Relaxed point defects in MoNa2O4 (Fd-3m)

Each is one defect in a periodic cell, named by the atoms that it adds and removes. Nearby atoms may have rearranged, and its site needn't be the most stable one. Unless it was free, the lattice is the bulk crystal's, which may come from another functional.

One O vacancy (Mo12Na24O47), relaxed in HSE06:
83
Lattice="9.1192 4.5596 -4.5596 -4.5596 -9.1192 -4.5596 -4.5596 9.1192 -4.5596" pbc="T T T"
O -2.404 2.139 -11.527
O 0.054 4.615 -11.487
Na -0.006 2.266 -11.394
O -0.124 -2.151 -9.219
O -2.156 -0.115 -9.228
O -4.682 2.399 -9.2
O 2.401 4.476 -9.244
O -0.081 6.959 -9.242
Na 2.265 -2.268 -9.128
Na -4.582 0.004 -9.116
O -6.927 0.055 -9.065
Na -2.266 2.276 -9.13
Na 0.003 4.563 -9.142
O 2.163 0.13 -8.99
O 0.13 2.153 -8.983
O -2.415 4.674 -8.987
Na 2.283 6.846 -9.003
O 2.163 9.223 -9.012
Mo -8.21 0.911 -8.21
Mo -3.408 -3.419 -7.97
Mo 1.149 1.141 -7.968
Mo -3.432 5.688 -7.974
Mo 1.146 10.248 -7.992
O -4.431 -4.43 -6.956
O -2.393 -2.4 -6.952
O 0.135 0.119 -6.953
O 2.167 2.16 -6.953
O -4.452 4.664 -6.957
O 4.669 4.703 -6.974
O -2.408 6.699 -6.964
O 0.132 9.234 -6.975
Na 2.262 -4.573 -6.834
Na -6.827 -4.544 -6.827
Na 0.014 -2.287 -6.822
Na -2.267 -0.009 -6.845
Na -4.443 2.286 -6.836
Na 4.556 2.303 -6.848
Na 2.274 4.551 -6.826
Na -0.011 6.836 -6.826
O -0.135 -4.697 -6.679
O 2.426 -2.159 -6.712
O -6.717 -2.138 -6.717
O -4.685 -0.083 -6.718
O 4.481 -0.124 -6.716
O -2.123 2.399 -6.72
O -0.109 4.445 -6.715
O 2.399 6.959 -6.683
O 4.435 8.989 -6.704
Mo -1.15 -5.711 -5.659
Mo 3.46 -1.151 -5.709
Mo -5.711 -1.104 -5.711
Mo -1.118 3.422 -5.699
Mo 3.42 7.982 -5.677
O -4.695 -2.121 -4.695
O 2.44 -0.138 -4.695
O -0.1 2.408 -4.684
O -2.145 4.429 -4.684
O 6.93 4.45 -4.685
O -4.699 6.94 -4.699
O -2.156 -4.683 -4.638
Na -4.553 -4.576 -4.553
Na -2.289 -2.257 -4.563
Na 0.01 -0.001 -4.562
Na -4.551 4.566 -4.551
Na -2.275 6.826 -4.565
O -4.504 -6.924 -4.504
O -2.415 0.143 -4.45
O -4.461 2.169 -4.461
Na 2.297 2.273 -4.545
Na 4.557 4.559 -4.549
O 0.117 -2.409 -4.43
O 4.689 2.15 -4.442
O 2.167 4.678 -4.424
O 0.137 6.713 -4.429
Mo -3.437 1.155 -3.437
O -2.426 2.176 -2.426
Na -2.265 -4.418 -2.265
Na 2.285 -0.013 -2.298
Na -0.009 2.292 -2.295
O -2.151 -2.102 -2.151
O -0.126 -0.109 -2.189
O 2.407 2.401 -2.134
Mo -1.124 -1.098 -1.124
